Relaxed surfaces of RuMo2Se4 (P-1)

Miller indices refer to the conventional cell with roughly a = 6.7 Å, b = 6.7 Å, c = 6.7 Å, alpha = 93.4°, beta = 93.4°, gamma = 93.4°. A slab's termination, or an adsorbate's site, needn't be the most stable one. Unless it was free, the lattice is the bulk crystal's, which may come from another functional.

A (100) slab (8 Mo, 4 Ru and 16 Se atoms), relaxed in r2SCAN+rVV10:
28
Lattice="6.6554 0 0 -0.4802 6.6338 0 0 0 26.4617" pbc="T T F"
Se 4.452 2.456 7.259
Se 1.235 1.354 7.923
Ru 2.412 3.491 8.159
Se 3.687 5.601 8.268
Se 0.419 4.637 9.031
Mo 3.383 1.31 9.253
Mo 4.69 3.604 9.515
Mo 1.205 2.431 10.227
Mo 2.525 4.752 10.491
Se 5.489 1.418 10.686
Se 2.214 0.445 11.429
Ru 3.503 2.558 11.648
Se 4.676 4.739 11.787
Se 1.339 3.651 12.447
Se 4.35 1.855 14.015
Se 1.013 0.767 14.675
Ru 2.185 2.947 14.814
Se 3.474 5.061 15.033
Se 0.2 4.087 15.776
Mo 3.164 0.753 15.971
Mo 4.483 3.074 16.235
Mo 0.999 1.901 16.947
Mo 2.306 4.196 17.209
Se 5.269 0.869 17.431
Se 1.521 6.539 18.194
Ru 3.277 2.014 18.303
Se 4.454 4.151 18.539
Se 1.236 3.05 19.202

A (001) slab (8 Mo, 4 Ru and 16 Se atoms), relaxed in r2SCAN+rVV10:
28
Lattice="6.6554 0 0 0.2433 6.7479 0 0 0 26.0827" pbc="T T F"
Se 2.535 2.008 7.226
Se 1.504 5.438 7.868
Mo 3.623 4.118 8.035
Se 5.738 2.716 8.156
Se 4.826 6.178 8.879
Mo 1.483 3.253 9.168
Ru 3.749 1.848 9.403
Ru 2.656 5.477 10.065
Mo 4.943 4.051 10.296
Se 1.6 1.133 10.558
Se 0.676 4.601 11.279
Mo 2.791 3.184 11.495
Se 4.937 1.872 11.581
Se 3.952 5.426 12.181
Se 1.987 2.431 13.901
Se 1.001 5.985 14.501
Mo 3.147 4.673 14.587
Se 5.262 3.256 14.804
Se 4.338 6.724 15.525
Mo 0.995 3.806 15.786
Ru 3.283 2.38 16.017
Ru 2.19 6.009 16.679
Mo 4.455 4.604 16.915
Se 1.112 1.679 17.204
Se 0.2 5.141 17.927
Mo 2.316 3.74 18.047
Se 4.434 2.419 18.215
Se 3.403 5.849 18.857

A (010) slab (8 Mo, 4 Ru and 16 Se atoms), relaxed in r2SCAN+rVV10:
28
Lattice="6.6512 0 0 -0.5451 6.7302 0 0 0 26.1011" pbc="T T F"
Se 4.465 2.544 7.229
Se 1.234 1.379 7.792
Mo 2.343 3.618 8.031
Se 3.529 5.849 8.245
Se 0.265 4.785 8.845
Ru 3.317 1.452 9.147
Mo 4.526 3.817 9.452
Mo 1.065 2.579 10.011
Ru 2.277 4.972 10.321
Se 5.325 1.611 10.588
Se 2.071 0.561 11.196
Mo 3.268 2.787 11.495
Se 4.371 5.061 11.641
Se 1.004 3.93 12.175
Se 4.141 2.241 13.926
Se 0.774 1.11 14.46
Mo 1.878 3.384 14.606
Se 3.075 5.61 14.905
Se -0.18 4.561 15.513
Ru 2.868 1.199 15.78
Mo 4.08 3.593 16.09
Mo 0.619 2.354 16.649
Ru 1.828 4.719 16.954
Se 4.88 1.386 17.256
Se 1.616 0.323 17.856
Mo 2.802 2.553 18.07
Se 3.911 4.792 18.309
Se 0.68 3.627 18.872

A (101) slab (12 Mo, 6 Ru and 24 Se atoms), relaxed in r2SCAN+rVV10:
42
Lattice="6.6554 0 0 -0.2369 9.8502 0 0 0 28.7819" pbc="T T F"
Se 1.268 0.011 7.279
Se 4.475 1.277 7.551
Mo 3.155 8.968 8.294
Ru 2.424 1.435 8.921
Se 2.055 6.864 9.112
Se 5.258 8.021 9.336
Mo 0.987 9.077 9.709
Mo 4.702 0.589 10.001
Se 0.433 1.669 10.34
Se 3.688 2.898 10.438
Ru 3.264 8.213 10.836
Mo 2.531 0.755 11.492
Se 0.756 4.85 11.825
Se 4.085 6.087 12.085
Se 1.103 8.459 12.161
Se 4.446 9.707 12.429
Mo 2.902 3.938 12.77
Ru 1.933 6.33 13.42
Se 1.748 1.819 13.759
Se 5.022 3.036 13.877
Mo 0.749 4.104 14.244
Mo 4.223 5.436 14.538
Se -0.05 6.505 14.904
Se 3.223 7.721 15.023
Ru 3.038 3.21 15.362
Mo 2.07 5.602 16.012
Se 0.288 9.683 16.353
Se 3.869 1.082 16.621
Se 0.886 3.453 16.697
Se 4.215 4.69 16.957
Mo 2.44 8.785 17.29
Ru 1.708 1.327 17.946
Se 1.283 6.642 18.344
Se 4.539 7.871 18.442
Mo 0.269 8.951 18.781
Mo 3.984 0.464 19.073
Se 6.369 1.519 19.446
Se 2.916 2.677 19.67
Ru 2.548 8.105 19.861
Mo 1.817 0.572 20.488
Se 0.496 8.263 21.231
Se 3.703 9.53 21.503
